Relaxed structures: monolayer GaTe on Au(100)

The learned potential PET-MAD placed the sheet on the contact. DFT then relaxed the sheet and the contact's outer planes.

The sheet on a slab of the contact (Au25Ga6Te6), relaxed in r2SCAN+rVV10:
37
Lattice="4.0638 0 0 -2.0319 10.5582 0 0 0 29.8665" pbc="T T F"
Au 0 0 7.082
Au 2.032 2.112 7.082
Au 0 4.223 7.082
Au 2.032 6.335 7.082
Au 0 8.447 7.082
Au 2.032 0 9.072
Au 0 2.112 9.072
Au 2.032 4.223 9.072
Au 0 6.335 9.072
Au 2.032 8.447 9.072
Au 0 0 11.092
Au 2.032 2.112 11.092
Au 0 4.223 11.092
Au 2.032 6.335 11.092
Au 0 8.447 11.092
Au 2.032 0 13.115
Au 0 2.112 13.115
Au 2.032 4.223 13.115
Au 0 6.335 13.115
Au 2.032 8.447 13.115
Au 0.007 0.006 15.097
Au 2.074 2.105 15.144
Au 0.015 4.22 15.098
Au 2 6.337 15.136
Au -0.043 8.446 15.137
Te 0.865 9.175 17.842
Te 0.93 2.15 17.852
Te 2.884 5.68 17.857
Ga 2.936 3.328 19.138
Ga -1.145 10.357 19.13
Ga 0.857 6.846 19.152
Ga 2.935 3.322 21.57
Ga 0.863 6.836 21.582
Ga -1.156 10.352 21.565
Te 0.898 2.142 22.823
Te 2.899 5.661 22.841
Te 0.877 9.186 22.833

The sheet on a slab of the contact (Au30Ga6Te6), relaxed in r2SCAN+rVV10:
42
Lattice="4.0638 0 0 -2.0319 10.5582 0 0 0 31.9442" pbc="T T F"
Au 2.032 0 7.129
Au 0 2.112 7.129
Au 2.032 4.223 7.129
Au 0 6.335 7.129
Au 2.032 8.447 7.129
Au 0 0 9.123
Au 2.032 2.112 9.123
Au 0 4.223 9.123
Au 2.032 6.335 9.123
Au 0 8.447 9.123
Au 2.032 0 11.144
Au 0 2.112 11.144
Au 2.032 4.223 11.144
Au 0 6.335 11.144
Au 2.032 8.447 11.144
Au 0 0 13.169
Au 2.032 2.112 13.169
Au 0 4.223 13.169
Au 2.032 6.335 13.169
Au 0 8.447 13.169
Au 2.032 0 15.193
Au 0 2.112 15.193
Au 2.032 4.223 15.193
Au 0 6.335 15.193
Au 2.032 8.447 15.193
Au 0.009 0.005 17.188
Au 2.097 2.107 17.23
Au 0.024 4.222 17.195
Au 1.976 6.342 17.22
Au -0.067 8.438 17.22
Te 0.926 2.145 19.864
Te 2.911 5.666 19.862
Te 0.885 9.177 19.852
Ga 2.93 3.318 21.164
Ga 0.884 6.84 21.163
Ga -1.125 10.355 21.153
Ga 2.931 3.32 23.601
Ga 0.876 6.835 23.6
Ga -1.137 10.351 23.593
Te 0.897 2.139 24.857
Te 2.911 5.664 24.865
Te 0.895 9.183 24.86
